Relaxed point defects in HfTa5C6 (C2/m)

Each is one defect in a periodic cell, named by the atoms that it adds and removes. Nearby atoms may have rearranged, and its site needn't be the most stable one. Unless it was free, the lattice is the bulk crystal's, which may come from another functional.

Ho in place of one Hf atom (C36Hf5HoTa30), relaxed in r2SCAN:
72
Lattice="3.6699 0 -10.3605 10.0776 -4.76 -5.1735 -20.1552 0 10.347" pbc="T T T"
Ta 6.422 -1.589 -10.361
C 1.847 -3.161 -9.044
C 7.338 -3.159 -9.043
C 4.615 -1.648 -9.009
C 1.77 0 -9.022
Ta 0.008 -3.179 -7.773
Ta 5.509 -3.194 -7.755
Ta 2.751 -1.584 -7.762
Ta -0.011 0 -7.758
C -1.833 -3.156 -6.504
C 3.661 -3.159 -6.488
C 0.91 -1.603 -6.493
C -1.821 0 -6.475
Ta -3.655 -3.171 -5.187
Ta 1.835 -3.17 -5.18
Ta 7.325 -3.171 -5.173
Ta -0.915 -1.592 -5.182
Ta 4.584 -1.592 -5.178
Hf -3.662 0 -5.185
Hf 1.835 0 -5.18
C 0.009 -3.159 -3.872
C 5.503 -3.156 -3.857
C -8.231 -1.599 -3.87
C -2.74 -1.601 -3.87
C 2.76 -1.603 -3.867
C -5.508 0 -3.884
C -0.017 0 -3.886
C -5.462 -3.112 -3.835
Ta -7.326 -3.176 -2.589
Ta -1.839 -3.194 -2.605
Ta 3.662 -3.179 -2.588
Ta -10.069 -1.582 -2.599
Ta -4.569 -1.566 -2.582
Ta 0.919 -1.584 -2.598
Ta -7.321 0 -2.59
Ta -1.83 0 -2.598
C -0.945 -1.648 -1.352
C -9.168 -3.157 -1.32
C -3.668 -3.159 -1.317
C 1.823 -3.161 -1.317
C -11.911 -1.604 -1.33
C -6.416 -1.601 -1.315
C -9.137 0 -1.306
C -3.637 0 -1.286
Ta -10.992 -3.168 -0.009
Ta -5.493 -3.168 -0.005
Ta 0 -3.181 0
Ta -8.243 -1.59 -0.007
Ta -2.752 -1.589 0
Hf -10.99 0 -0.017
Hf -5.495 0 0.004
Ho 0 0 0
C -7.318 -3.157 1.306
C -10.069 -1.601 1.301
C -4.574 -1.604 1.316
C -12.848 0 1.272
C -7.348 0 1.292
Ta -9.159 -3.176 2.575
Ta -11.917 -1.566 2.568
Ta -6.416 -1.582 2.586
Ta -14.655 0 2.585
Ta -9.165 0 2.576
C -11.023 -3.112 3.822
C -13.745 -1.601 3.856
C -8.254 -1.599 3.857
C -16.469 0 3.873
C -10.978 0 3.87
Ta -10.078 -1.579 5.174
Hf -12.823 0 5.171
C -14.665 0 6.462
Ta -16.475 0 7.744
C -18.256 0 9.009
